Relaxed structures from a DFT study of Al on In's site at the inversion domain boundary of the type IDB* on (10-10) in InN (P63mc)

They can include metastable forms and reference structures, such as a clean host or a free molecule. Learned potentials proposed many of the starting structures, and made any amorphous part.

A guest at one site (AlIn143N144), relaxed in r2SCAN:
288
Lattice="10.6427 0 0 0 11.4441 0 0 0 36.9844" pbc="T T T"
In 0.026 0.017 1.036
In 3.522 0.017 1.036
In 7.095 0.013 0.986
N 0.021 3.557 0.991
N 3.527 3.557 0.991
N 7.095 3.569 0.977
In 0.015 5.736 0.987
In 3.532 5.736 0.987
In 7.095 5.739 0.976
N 0.001 9.293 0.983
N 3.547 9.293 0.983
N 7.095 9.285 0.977
N 5.322 0.713 1.998
N 8.869 0.713 1.998
In 1.774 2.823 2.03
In 5.32 2.88 1.995
In 8.871 2.88 1.995
N 5.317 6.42 1.997
N 8.873 6.42 1.997
N 1.774 6.473 2.009
In 1.774 8.649 2.031
In 5.321 8.593 1.996
In 8.87 8.593 1.996
N 1.774 0.632 2.207
Al 1.774 0.004 4.037
In 5.28 0.02 4.039
In 8.91 0.02 4.039
N 1.774 3.593 4.039
In 1.774 5.746 4.041
In 5.307 5.737 4.049
In 8.883 5.737 4.049
N 5.321 9.296 4.04
N 8.87 9.296 4.04
N 1.774 9.512 4.04
N 5.303 3.555 4.051
N 8.888 3.555 4.051
N 0.178 0.629 4.944
N 3.37 0.629 4.944
N 7.095 0.699 5.037
In 0.031 2.817 5.03
In 3.517 2.817 5.03
In 7.095 2.87 5.046
N 0.011 6.475 5.048
N 3.537 6.475 5.048
In 0.03 8.649 5.032
In 3.517 8.649 5.032
In 7.095 8.594 5.048
N 7.095 6.422 5.052
In 0.033 0.019 7.054
In 3.515 0.019 7.054
In 7.095 0.014 7.097
N 0.005 3.567 7.068
N 3.543 3.567 7.068
N 7.095 3.576 7.093
In 0.003 5.74 7.09
In 3.545 5.74 7.09
In 7.095 5.74 7.11
N 0.006 9.301 7.096
N 3.541 9.301 7.096
N 7.095 9.294 7.098
N 1.774 0.703 8.089
N 5.298 0.692 8.052
N 8.892 0.692 8.052
In 1.774 2.907 8.091
In 5.315 2.901 8.078
In 8.876 2.901 8.078
N 1.774 6.403 8.097
N 5.315 6.41 8.093
N 8.875 6.41 8.093
In 1.774 8.613 8.097
In 5.315 8.62 8.087
In 8.875 8.62 8.087
In 1.774 0.668 10.247
In 5.313 0.661 10.226
In 8.878 0.661 10.226
N 5.319 2.868 10.239
N 8.871 2.868 10.239
N 5.32 8.596 10.25
N 8.871 8.596 10.25
N 1.774 2.877 10.251
In 1.774 6.382 10.258
In 5.32 6.39 10.254
In 8.87 6.39 10.254
N 1.774 8.589 10.257
In 3.551 3.545 11.242
In 7.095 3.542 11.231
In 10.64 3.545 11.242
In 0.001 9.269 11.244
In 3.547 9.269 11.244
In 7.095 9.272 11.238
N 0 11.435 11.249
N 3.548 11.435 11.249
N 7.095 11.44 11.229
N 3.55 5.711 11.259
N 7.095 5.709 11.253
N 10.641 5.711 11.259
In -0.001 0.693 13.302
In 3.549 0.693 13.302
In 7.095 0.693 13.289
N -0.001 2.861 13.299
N 3.549 2.861 13.299
N 7.095 2.861 13.292
In 0 6.415 13.309
In 3.548 6.415 13.309
In 7.095 6.415 13.304
N 0 8.584 13.302
N 3.548 8.584 13.302
N 7.095 8.584 13.296
N 1.774 0 14.322
N 5.325 0 14.319
N 8.866 0 14.319
In 1.774 3.548 14.322
In 5.324 3.548 14.321
In 8.867 3.548 14.321
N 1.774 5.72 14.328
N 5.323 5.721 14.326
N 8.868 5.721 14.326
In 1.774 9.271 14.325
In 5.323 9.271 14.323
In 8.868 9.271 14.323
In 1.774 0.69 16.374
In 5.323 0.69 16.371
In 8.868 0.69 16.371
N 1.774 2.861 16.374
N 5.322 2.861 16.373
N 8.868 2.861 16.373
In 1.774 6.412 16.378
In 5.322 6.412 16.377
In 8.869 6.412 16.377
N 1.774 8.583 16.376
N 5.322 8.584 16.375
N 8.869 8.584 16.375
N -0.001 0.001 17.399
N 3.549 0.001 17.399
N 7.095 0 17.4
In 0 3.55 17.4
In 3.548 3.55 17.4
In 7.095 3.55 17.401
N 0 5.722 17.403
N 3.548 5.722 17.403
N 7.095 5.722 17.403
In 0 9.273 17.401
In 3.548 9.273 17.401
In 7.095 9.273 17.402
In 0 0.69 19.451
In 3.548 0.69 19.451
In 7.095 0.69 19.451
N 0 2.862 19.451
N 3.548 2.862 19.451
N 7.095 2.862 19.451
In 0 6.412 19.453
In 3.548 6.412 19.453
In 7.095 6.412 19.453
N 0 8.584 19.452
N 3.548 8.584 19.452
N 7.095 8.584 19.452
N 1.774 0.002 20.478
N 5.322 0.002 20.479
N 8.869 0.002 20.479
In 1.774 3.552 20.477
In 5.322 3.552 20.477
In 8.869 3.552 20.477
N 1.774 5.723 20.479
N 5.322 5.723 20.48
N 8.869 5.723 20.48
In 1.774 9.274 20.477
In 5.322 9.274 20.478
In 8.869 9.274 20.478
In 1.774 0.69 22.531
In 5.322 0.69 22.531
In 8.869 0.69 22.531
N 1.774 2.862 22.528
N 5.322 2.862 22.528
N 8.869 2.862 22.528
In 1.774 6.412 22.531
In 5.322 6.412 22.532
In 8.869 6.412 22.532
N 1.774 8.584 22.529
N 5.322 8.584 22.529
N 8.869 8.584 22.529
In 0 3.557 23.548
In 3.548 3.557 23.548
In 7.095 3.557 23.548
In 0 9.279 23.549
In 3.548 9.279 23.549
In 7.095 9.279 23.549
N 0 0.003 23.557
N 3.548 0.003 23.557
N 7.095 0.003 23.557
N 0 5.725 23.556
N 3.548 5.725 23.556
N 7.095 5.725 23.556
In 0 0.689 25.616
In 3.548 0.689 25.616
In 7.095 0.689 25.616
N 0 2.855 25.6
N 3.548 2.855 25.6
N 7.095 2.855 25.599
In 0 6.411 25.615
In 3.548 6.411 25.615
In 7.095 6.411 25.615
N 0 8.578 25.601
N 3.548 8.578 25.601
N 7.095 8.578 25.601
N 1.774 0.016 26.611
N 5.322 0.017 26.613
N 8.869 0.017 26.613
In 1.774 3.529 26.603
In 5.322 3.529 26.604
In 8.869 3.529 26.604
N 1.774 5.737 26.608
N 5.322 5.737 26.609
N 8.869 5.737 26.609
In 1.774 9.252 26.604
In 5.322 9.253 26.605
In 8.869 9.253 26.605
In 1.774 0.033 28.774
In 5.323 0.033 28.777
In 8.868 0.033 28.777
N 1.774 3.548 28.765
N 5.323 3.548 28.767
N 8.868 3.548 28.767
In 1.774 5.756 28.771
In 5.322 5.756 28.772
In 8.868 5.756 28.772
N 1.774 9.27 28.766
N 5.322 9.27 28.768
N 8.868 9.27 28.768
N 0 0.708 29.78
N 3.548 0.708 29.78
N 7.095 0.707 29.787
In 0 2.874 29.76
In 3.548 2.874 29.76
In 7.095 2.874 29.764
N 0 6.43 29.773
N 3.548 6.43 29.773
N 7.095 6.431 29.777
In 0 8.597 29.76
In 3.548 8.597 29.76
In 7.095 8.597 29.764
In 0.001 0.007 31.832
In 3.547 0.007 31.832
In 7.095 0.008 31.843
N 0 3.56 31.818
N 3.548 3.56 31.818
N 7.095 3.559 31.823
In 0 5.729 31.825
In 3.548 5.729 31.825
In 7.095 5.729 31.828
N 0 9.283 31.818
N 3.547 9.283 31.818
N 7.095 9.284 31.823
In 1.774 2.873 32.842
In 5.319 2.872 32.845
In 8.871 2.872 32.845
N 1.774 6.424 32.842
N 5.32 6.424 32.845
N 8.87 6.424 32.845
In 1.774 8.596 32.842
In 5.32 8.597 32.845
In 8.871 8.597 32.845
N 1.774 0.7 32.855
N 5.316 0.7 32.861
N 8.874 0.7 32.861
In 1.774 0.01 34.907
In 5.31 0.013 34.917
In 8.881 0.013 34.917
N 1.774 3.563 34.891
N 5.317 3.561 34.897
N 8.874 3.561 34.897
In 1.774 5.734 34.892
In 5.319 5.733 34.896
In 8.872 5.733 34.896
N 1.774 9.283 34.893
N 5.316 9.286 34.896
N 8.874 9.286 34.896
N 7.095 0.702 35.921
In 0.006 2.873 35.924
In 3.542 2.873 35.924
In 7.095 2.872 35.915
N 0.002 6.423 35.92
N 3.545 6.423 35.92
N 7.095 6.426 35.912
In 0.004 8.596 35.924
In 3.544 8.596 35.924
In 7.095 8.598 35.912
N 0.015 0.7 35.959
N 3.533 0.7 35.96

A guest at one site (AlIn143N144), relaxed in r2SCAN:
288
Lattice="10.6427 0 0 0 11.4441 0 0 0 36.9844" pbc="T T T"
In 7.096 0.01 0.975
In 0.031 0.066 0.989
In 3.518 0.066 0.989
N 7.096 3.557 0.989
In 0.031 5.679 0.99
In 3.518 5.679 0.99
In 7.096 5.732 0.973
N 0.011 9.332 0.978
N 3.537 9.332 0.978
N 7.096 9.279 0.975
N 0.178 3.487 1.08
N 3.37 3.487 1.08
N 5.321 0.708 1.988
N 8.871 0.708 1.988
N 1.774 0.924 1.987
Al 1.774 2.86 1.989
In 5.28 2.876 1.988
In 8.911 2.876 1.988
N 1.774 6.45 1.987
N 5.304 6.411 1.976
N 8.888 6.411 1.976
In 1.774 8.601 1.986
In 5.308 8.592 1.979
In 8.883 8.592 1.979
N 1.774 3.49 3.817
In 5.321 0.007 4.032
In 8.87 0.007 4.032
In 1.774 0.063 3.996
N 5.322 3.571 4.029
N 8.869 3.571 4.029
In 1.774 5.682 3.997
In 5.32 5.739 4.034
In 8.871 5.739 4.034
N 1.774 9.33 4.018
N 5.318 9.278 4.03
N 8.874 9.278 4.03
N 0.002 0.705 5.043
N 3.547 0.705 5.043
N 7.096 0.696 5.05
In 0.027 2.869 4.983
In 3.522 2.869 4.983
In 7.096 2.865 5.034
N 0.021 6.412 5.037
N 3.527 6.412 5.037
In 0.016 8.588 5.033
In 3.533 8.588 5.033
In 7.096 8.591 5.044
N 7.096 6.425 5.052
N 0.015 3.565 7.045
N 3.533 3.565 7.045
In 0.004 0.011 7.094
In 3.544 0.011 7.094
In 7.095 0.013 7.107
N 7.095 3.567 7.084
In 0.006 5.733 7.097
In 3.542 5.733 7.097
In 7.095 5.731 7.107
N 0.003 9.288 7.085
N 3.545 9.288 7.085
N 7.095 9.292 7.094
N 1.774 0.684 8.094
N 5.317 0.687 8.09
N 8.874 0.687 8.09
In 1.774 2.889 8.076
In 5.309 2.893 8.065
In 8.881 2.893 8.065
N 1.774 6.408 8.099
N 5.317 6.405 8.092
N 8.874 6.405 8.092
In 1.774 8.616 8.092
In 5.318 8.615 8.088
In 8.872 8.615 8.088
N 1.773 2.879 10.24
N 5.317 2.884 10.233
N 8.873 2.884 10.233
N 5.32 8.598 10.25
N 8.869 8.598 10.25
In 1.773 0.671 10.255
In 5.319 0.675 10.251
In 8.87 0.675 10.251
In 1.773 6.392 10.259
In 5.319 6.391 10.256
In 8.87 6.391 10.256
N 1.773 8.6 10.253
In 0 3.552 11.239
In 3.546 3.552 11.239
In 7.095 3.551 11.229
In 3.548 9.275 11.244
In 7.095 9.276 11.24
In 10.641 9.275 11.244
N 7.095 -0.001 11.253
N 0 5.717 11.261
N 3.547 5.717 11.261
N 7.095 5.717 11.256
N 3.548 11.441 11.258
N 10.641 11.441 11.258
In -0.001 0.698 13.309
In 3.547 0.698 13.309
In 7.094 0.698 13.306
N -0.001 2.866 13.298
N 3.547 2.866 13.298
N 7.094 2.867 13.29
In -0.001 6.42 13.311
In 3.547 6.42 13.311
In 7.094 6.42 13.307
N -0.001 8.589 13.303
N 3.547 8.589 13.303
N 7.094 8.589 13.299
N 1.773 0.004 14.329
N 5.322 0.004 14.328
N 8.867 0.004 14.328
In 1.773 3.553 14.324
In 5.322 3.553 14.321
In 8.867 3.553 14.321
N 1.773 5.725 14.33
N 5.322 5.725 14.329
N 8.867 5.725 14.329
In 1.773 9.275 14.327
In 5.321 9.276 14.326
In 8.867 9.276 14.326
In 1.773 0.694 16.38
In 5.321 0.694 16.379
In 8.868 0.694 16.379
N 1.773 2.865 16.376
N 5.321 2.865 16.374
N 8.868 2.865 16.374
In 1.773 6.415 16.381
In 5.321 6.415 16.38
In 8.868 6.415 16.38
N 1.773 8.587 16.378
N 5.321 8.587 16.378
N 8.868 8.587 16.378
N 3.547 0.004 17.405
N 7.094 0.004 17.405
N 10.641 0.004 17.405
In 3.547 3.553 17.403
In 7.094 3.554 17.403
In 10.641 3.553 17.403
N 3.547 5.725 17.406
N 7.094 5.725 17.406
N 10.641 5.725 17.406
In 3.547 9.276 17.404
In 7.094 9.276 17.404
In 10.641 9.276 17.404
In -0.001 0.692 19.456
In 3.547 0.692 19.456
In 7.094 0.692 19.456
N -0.001 2.864 19.454
N 3.547 2.864 19.454
N 7.094 2.864 19.454
In -0.001 6.414 19.456
In 3.547 6.414 19.456
In 7.094 6.414 19.456
N -0.001 8.586 19.455
N 3.547 8.586 19.455
N 7.094 8.586 19.455
N 1.773 0.003 20.482
N 5.32 0.003 20.482
N 8.868 0.003 20.482
In 1.773 3.554 20.481
In 5.32 3.554 20.481
In 8.868 3.554 20.481
N 1.773 5.725 20.483
N 5.32 5.725 20.483
N 8.868 5.725 20.483
In 1.773 9.276 20.481
In 5.32 9.276 20.48
In 8.868 9.276 20.48
In 1.773 0.691 22.535
In 5.32 0.691 22.534
In 8.868 0.691 22.534
N 1.773 2.863 22.533
N 5.321 2.863 22.532
N 8.868 2.863 22.532
In 1.773 6.413 22.535
In 5.321 6.413 22.535
In 8.868 6.413 22.535
N 1.773 8.585 22.532
N 5.321 8.585 22.531
N 8.868 8.585 22.531
N -0.001 0.004 23.559
N 3.547 0.004 23.559
N 7.094 0.003 23.559
In 3.547 3.557 23.553
In 7.094 3.557 23.553
In 10.641 3.557 23.553
N 3.547 5.726 23.56
N 7.094 5.726 23.56
N 10.642 5.726 23.56
In -0.001 9.279 23.551
In 3.547 9.279 23.551
In 7.094 9.279 23.551
In 3.547 0.689 25.618
In 7.094 0.689 25.617
In 10.642 0.689 25.618
N 3.548 2.856 25.606
N 7.095 2.855 25.605
N 10.641 2.856 25.606
In 3.548 6.41 25.619
In 7.094 6.41 25.619
In 10.641 6.41 25.619
N 3.548 8.576 25.603
N 7.095 8.576 25.602
N 10.641 8.576 25.603
N 1.773 0.015 26.61
N 5.321 0.015 26.612
N 8.868 0.015 26.612
In 1.773 3.528 26.609
In 5.322 3.528 26.612
In 8.867 3.528 26.612
N 1.773 5.736 26.613
N 5.321 5.736 26.615
N 8.868 5.736 26.615
In 1.773 9.252 26.605
In 5.321 9.252 26.606
In 8.868 9.252 26.606
In 1.774 0.035 28.773
In 5.323 0.035 28.775
In 8.867 0.035 28.775
N 1.774 3.548 28.773
N 5.325 3.549 28.776
N 8.865 3.549 28.776
In 1.774 5.756 28.775
In 5.323 5.756 28.777
In 8.867 5.756 28.777
N 1.774 9.271 28.767
N 5.323 9.271 28.769
N 8.867 9.271 28.769
N -0.001 0.709 29.775
N 3.548 0.709 29.775
N 7.095 0.71 29.782
In 3.549 2.875 29.767
In 7.095 2.876 29.781
In 10.641 2.875 29.767
N 0 6.431 29.778
N 3.547 6.431 29.778
N 7.095 6.43 29.785
In 0 8.597 29.76
In 3.548 8.597 29.76
In 7.095 8.597 29.766
In 3.549 0.007 31.826
In 7.095 0.009 31.834
In 10.641 0.007 31.826
N -0.001 3.559 31.827
N 3.549 3.559 31.827
N 7.095 3.556 31.848
In 0 5.727 31.828
In 3.548 5.727 31.828
In 7.095 5.726 31.837
N -0.001 9.283 31.818
N 3.549 9.283 31.818
N 7.095 9.283 31.824
N 1.774 0.7 32.842
N 5.32 0.702 32.85
N 8.871 0.702 32.85
N 1.774 6.425 32.844
In 1.774 8.596 32.839
In 5.32 8.593 32.844
In 8.871 8.593 32.844
In 1.774 2.872 32.85
In 5.313 2.873 32.869
In 8.878 2.873 32.869
N 5.319 6.42 32.851
N 8.872 6.42 32.851
In 1.774 0.005 34.889
In 5.315 0.009 34.899
In 8.876 0.009 34.899
N 1.774 3.57 34.894
N 5.299 3.558 34.933
N 8.892 3.558 34.933
In 1.774 5.739 34.893
In 5.316 5.731 34.903
In 8.876 5.731 34.903
N 1.774 9.277 34.892
N 5.316 9.281 34.895
N 8.875 9.281 34.895
N 0.007 0.707 35.912
N 3.542 0.707 35.912
N 7.096 0.697 35.911
In 7.096 2.867 35.923
N 0.004 6.414 35.936
N 3.544 6.414 35.936
N 7.096 6.423 35.911
In 0.003 8.594 35.928
In 3.545 8.594 35.928
In 7.096 8.593 35.909
In 0.035 2.874 35.964
In 3.514 2.874 35.964

A guest at one site (AlIn143N144), relaxed in r2SCAN:
288
Lattice="10.6427 0 0 0 11.4441 0 0 0 36.9844" pbc="T T T"
Al 0.001 0 0.965
In 3.507 0.016 0.966
In 7.138 0.016 0.966
N 0.001 3.59 0.967
N 3.531 3.551 0.979
N 7.114 3.551 0.979
In 0.001 5.741 0.967
In 3.535 5.732 0.975
In 7.11 5.732 0.975
N 3.548 9.292 0.967
N 7.097 9.292 0.967
N 0.001 9.509 0.967
N 1.597 0.626 1.874
N 9.048 0.626 1.874
N 5.323 0.696 1.965
In 1.744 2.818 1.964
In 8.901 2.818 1.964
In 5.323 2.871 1.981
N 5.323 6.419 1.979
N 1.764 6.471 1.977
N 8.881 6.471 1.977
In 1.745 8.649 1.965
In 5.323 8.593 1.979
In 8.9 8.649 1.965
In 1.741 0.014 3.976
In 5.323 0.008 4.017
In 8.904 0.014 3.976
N 1.771 3.555 4.002
N 5.322 3.563 4.028
N 8.874 3.555 4.002
In 1.772 5.735 4.013
In 5.323 5.734 4.031
In 8.873 5.735 4.013
N 1.769 9.291 4.027
N 5.322 9.282 4.028
N 8.876 9.291 4.027
N 0.001 0.709 5.044
N 3.526 0.697 5.005
N 7.119 0.697 5.005
In 0.001 2.875 5.039
In 3.542 2.867 5.029
In 7.103 2.867 5.029
N 0.001 6.416 5.047
N 3.543 6.42 5.044
N 7.102 6.42 5.044
In 0.001 8.585 5.044
In 3.542 8.59 5.034
In 7.103 8.59 5.034
In 0.001 0.013 7.095
In 3.54 0.015 7.075
In 7.104 0.015 7.075
N 0.001 3.572 7.089
N 3.545 3.568 7.081
N 7.099 3.568 7.081
In 0.001 5.737 7.106
In 3.547 5.735 7.101
In 7.098 5.735 7.101
N 0.001 9.291 7.092
N 3.547 9.294 7.084
N 7.098 9.294 7.084
N 1.776 0.687 8.088
N 5.322 0.687 8.066
N 8.869 0.687 8.088
In 1.775 2.894 8.089
In 5.322 2.895 8.078
In 8.87 2.894 8.089
N 1.776 6.411 8.097
N 5.322 6.411 8.091
N 8.869 6.411 8.097
In 1.776 8.619 8.092
In 5.322 8.621 8.085
In 8.868 8.619 8.092
In 5.321 0.663 10.236
N 5.321 2.871 10.241
N 5.321 8.599 10.248
In 1.774 0.666 10.251
In 8.868 0.666 10.251
N 1.773 2.873 10.25
N 8.868 2.873 10.25
In 1.774 6.39 10.259
In 5.321 6.392 10.253
In 8.868 6.39 10.259
N 1.774 8.597 10.254
N 8.868 8.597 10.254
In -0.001 3.548 11.244
In 3.549 3.547 11.24
In 7.092 3.547 11.24
In -0.001 9.272 11.246
In 3.548 9.272 11.245
In 7.093 9.272 11.245
N 0 5.714 11.261
N 3.549 5.714 11.259
N 7.093 5.714 11.259
N 0 11.438 11.256
N 3.551 11.438 11.252
N 7.091 11.438 11.252
In -0.001 0.695 13.308
In 3.549 0.695 13.305
In 7.093 0.695 13.305
N -0.001 2.864 13.302
N 3.548 2.864 13.3
N 7.094 2.864 13.3
In -0.001 6.417 13.312
In 3.548 6.417 13.31
In 7.094 6.417 13.31
N -0.001 8.586 13.304
N 3.548 8.586 13.303
N 7.094 8.586 13.303
N 1.775 0.002 14.327
N 5.321 0.001 14.328
N 8.867 0.002 14.327
In 1.774 3.551 14.326
In 5.321 3.551 14.326
In 8.868 3.551 14.326
N 1.774 5.723 14.33
N 5.321 5.723 14.331
N 8.868 5.723 14.33
In 1.774 9.273 14.327
In 5.321 9.273 14.328
In 8.868 9.273 14.327
In 1.774 0.692 16.379
In 5.321 0.692 16.38
In 8.868 0.692 16.379
N 1.773 2.863 16.378
N 5.321 2.863 16.378
N 8.868 2.863 16.378
In 1.773 6.414 16.381
In 5.321 6.414 16.381
In 8.868 6.414 16.381
N 1.773 8.586 16.379
N 5.321 8.586 16.38
N 8.868 8.586 16.379
N -0.001 0.003 17.406
N 3.547 0.003 17.406
N 7.095 0.003 17.406
In -0.001 3.552 17.404
In 3.547 3.553 17.405
In 7.095 3.552 17.405
N -0.001 5.724 17.407
N 3.547 5.724 17.407
N 7.095 5.724 17.407
In -0.001 9.275 17.406
In 3.547 9.275 17.406
In 7.095 9.275 17.406
In -0.001 0.692 19.457
In 3.547 0.692 19.457
In 7.095 0.692 19.457
N -0.001 2.864 19.455
N 3.547 2.864 19.456
N 7.095 2.864 19.456
In -0.001 6.414 19.457
In 3.547 6.414 19.457
In 7.095 6.414 19.457
N -0.001 8.586 19.456
N 3.547 8.586 19.456
N 7.095 8.586 19.456
N 1.773 0.004 20.485
N 5.321 0.004 20.485
N 8.868 0.004 20.485
In 1.773 3.554 20.481
In 5.321 3.554 20.482
In 8.868 3.554 20.481
N 1.773 5.725 20.484
N 5.321 5.725 20.484
N 8.868 5.725 20.484
In 1.773 9.276 20.482
In 5.321 9.276 20.482
In 8.868 9.276 20.482
In 1.774 0.691 22.537
In 5.321 0.692 22.537
In 8.868 0.691 22.537
N 1.774 2.864 22.533
N 5.321 2.864 22.533
N 8.868 2.864 22.533
In 1.774 6.414 22.536
In 5.321 6.414 22.536
In 8.868 6.414 22.536
N 1.774 8.586 22.534
N 5.321 8.586 22.533
N 8.868 8.586 22.534
N -0.001 0.005 23.562
N 3.548 0.005 23.564
N 7.094 0.005 23.564
In -0.001 3.558 23.552
In 3.547 3.558 23.553
In 7.094 3.558 23.553
N -0.001 5.727 23.56
N 3.547 5.727 23.561
N 7.094 5.727 23.561
In -0.001 9.28 23.553
In 3.548 9.28 23.554
In 7.094 9.28 23.554
In 0 0.69 25.621
In 3.548 0.69 25.624
In 7.093 0.69 25.624
N 0 2.856 25.603
N 3.548 2.856 25.604
N 7.094 2.856 25.604
In 0 6.412 25.618
In 3.548 6.413 25.62
In 7.094 6.413 25.62
N 0 8.579 25.604
N 3.549 8.579 25.606
N 7.093 8.579 25.606
N 1.773 0.017 26.618
N 5.321 0.02 26.626
N 8.869 0.017 26.618
In 1.774 3.53 26.606
In 5.321 3.529 26.609
In 8.868 3.53 26.606
N 1.774 5.737 26.612
N 5.321 5.737 26.615
N 8.868 5.737 26.612
In 1.774 9.253 26.608
In 5.321 9.256 26.613
In 8.869 9.253 26.608
In 1.774 0.032 28.781
In 5.322 0.032 28.792
In 8.87 0.032 28.781
N 1.775 3.547 28.768
N 5.322 3.546 28.773
N 8.87 3.547 28.768
In 1.775 5.755 28.774
In 5.322 5.755 28.778
In 8.869 5.755 28.774
N 1.774 9.269 28.769
N 5.322 9.27 28.775
N 8.87 9.269 28.769
N 0.001 0.706 29.789
N 3.543 0.705 29.795
N 7.101 0.705 29.795
In 0.001 2.872 29.762
In 3.546 2.872 29.765
In 7.098 2.872 29.765
N 0.001 6.429 29.775
N 3.547 6.43 29.778
N 7.097 6.43 29.778
In 0.001 8.595 29.763
In 3.547 8.596 29.766
In 7.098 8.596 29.766
In 0.001 0.003 31.841
N 0.001 3.559 31.818
N 3.544 3.557 31.824
N 7.101 3.557 31.824
In 0.001 5.727 31.825
In 3.546 5.726 31.829
In 7.099 5.726 31.829
N 0.001 9.28 31.82
N 3.543 9.283 31.824
N 7.101 9.283 31.824
In 3.536 0.007 31.851
In 7.108 0.007 31.851
N 5.322 0.699 32.849
In 1.769 2.871 32.849
In 5.322 2.87 32.84
In 8.876 2.871 32.849
N 1.772 6.42 32.848
N 5.322 6.424 32.839
N 8.872 6.42 32.848
In 1.771 8.594 32.85
In 5.322 8.596 32.838
In 8.874 8.594 32.85
N 1.76 0.698 32.888
N 8.885 0.698 32.888
In 1.749 0.013 34.949
In 5.323 0.009 34.899
In 8.896 0.013 34.949
N 1.754 3.553 34.903
N 5.322 3.566 34.888
N 8.891 3.553 34.903
In 1.76 5.732 34.899
In 5.322 5.735 34.889
In 8.885 5.732 34.899
N 1.774 9.29 34.894
N 5.323 9.281 34.888
N 8.871 9.29 34.894
N 3.549 0.71 35.91
N 7.096 0.71 35.91
In 0.001 2.82 35.943
In 3.547 2.878 35.907
In 7.098 2.878 35.907
N 3.544 6.417 35.908
N 7.1 6.417 35.909
N 0.001 6.47 35.921
In 0.001 8.647 35.944
In 3.548 8.59 35.908
In 7.097 8.59 35.908
N 0.001 0.629 36.12
